Relaxed structures: Hg0.1875Mg0.8125S/In0.4375Al0.5625P on Ge(110)

Each layer is strained to the substrate's lattice, and an alloy is one quasirandom cell.

A superlattice of the two layers (Al18Hg6In14Mg26P32S32), relaxed in r2SCAN:
128
Lattice="7.9903 0 0 0 11.3 0 0 0 32.158" pbc="T T T"
Hg 0.023 0.199 0.806
Hg 7.977 5.748 0.83
Hg 4.006 5.769 0.788
S 1.998 4.048 1.004
S 5.989 4.016 0.972
S 5.957 9.745 0.984
Mg 4.008 11.283 1.017
S 2.04 9.823 1.139
Mg 5.99 2.699 3.05
Mg 5.994 8.341 3.035
S 4.006 1.288 3.077
S 7.987 1.331 3.141
Mg 2.008 2.689 3.057
S 0.001 6.964 3.123
S 3.995 6.959 3.1
Mg 1.998 8.345 3.095
S 2.008 4.109 5.047
S 5.986 4.112 5.048
Mg 3.997 5.511 5.049
S 5.987 9.764 5.027
Mg 0.002 5.497 5.058
S 2.006 9.773 5.075
Mg 7.989 11.146 5.053
Mg 3.998 11.173 5.062
S 7.989 1.321 6.993
Mg 2.016 2.682 7.03
Mg 5.977 2.688 7.036
S 0.001 6.991 6.992
S 3.997 6.969 7.007
Mg 5.987 8.37 7.036
S 3.999 1.262 7.071
Mg 2.006 8.366 7.066
S 2.001 3.968 9.092
S 5.992 3.963 9.109
Hg 3.999 5.571 9.146
Hg 7.989 5.557 9.098
S 2.081 9.698 9.103
S 5.913 9.693 9.085
Hg 0 11.205 9.12
Mg 3.999 11.2 9.097
S 3.998 1.252 11.136
Mg 2.016 2.675 11.141
Mg 2.004 8.377 11.137
Mg 5.99 8.381 11.127
Mg 5.978 2.678 11.167
S 0 7.006 11.204
S 0.002 1.313 11.259
S 3.999 6.989 11.278
S 2.003 4.133 13.096
S 5.991 4.131 13.134
Mg 0.001 5.511 13.124
S 2.006 9.758 13.148
S 5.988 9.762 13.141
Mg 3.997 11.164 13.143
Mg 3.997 5.508 13.215
Mg 0.002 11.154 13.209
S 4.001 1.36 15.082
S 7.984 1.395 15.126
Mg 2.012 2.776 15.122
S 7.989 6.952 15.11
Mg 2.008 8.347 15.14
Mg 5.991 8.35 15.128
Mg 5.976 2.793 15.178
S 4.009 6.879 15.296
P 2.108 4.273 17.124
P 5.995 9.836 17.115
P 1.994 9.887 17.093
In 4.014 0.033 17.276
In 7.97 0.038 17.301
P 5.877 4.202 17.265
Al 4.005 5.629 17.283
In 7.976 5.596 17.296
P 3.99 6.986 19.244
In 2.021 8.583 19.24
P 4.101 1.523 19.322
P 7.884 1.561 19.318
In 2.016 2.971 19.286
Al 5.971 2.965 19.278
P 0.003 7.078 19.337
In 5.967 8.572 19.292
Al 7.956 0.182 21.25
P 5.99 4.347 21.235
Al 4.024 5.717 21.244
Al 7.956 5.72 21.25
P 2 10.209 21.204
Al 4.02 0.169 21.252
P 1.995 4.464 21.349
P 5.98 10.1 21.35
P 3.993 1.644 23.103
P 7.988 1.672 23.107
P 7.88 7.182 23.096
In 2.018 8.566 23.144
Al 2.011 2.975 23.179
Al 5.976 2.967 23.176
P 4.108 7.094 23.186
Al 5.974 8.571 23.174
P 2.094 4.329 25.116
Al 4.026 5.703 25.141
P 5.99 9.888 25.122
In 4.029 0.174 25.179
In 7.953 0.172 25.157
P 5.891 4.224 25.209
In 7.956 5.714 25.163
P 1.996 10.003 25.209
P 3.993 6.972 27.161
P 4.106 1.542 27.316
P 7.879 1.579 27.268
In 2.015 2.983 27.281
Al 5.973 2.974 27.253
P 0.002 7.052 27.312
In 2.018 8.564 27.264
In 5.972 8.559 27.279
Al 7.953 0.191 29.177
P 5.984 4.343 29.225
Al 4.022 5.713 29.156
Al 7.957 5.709 29.231
P 2.001 10.246 29.188
Al 4.025 0.212 29.257
P 5.984 10.123 29.317
P 2.002 4.459 29.374
P 7.988 1.667 31.014
P 4.104 7.218 30.976
P 7.874 7.219 31.039
Al 5.943 2.895 31.139
In 1.992 8.599 31.1
P 3.988 1.555 31.182
Al 2.038 2.911 31.178
Al 5.987 8.621 31.155
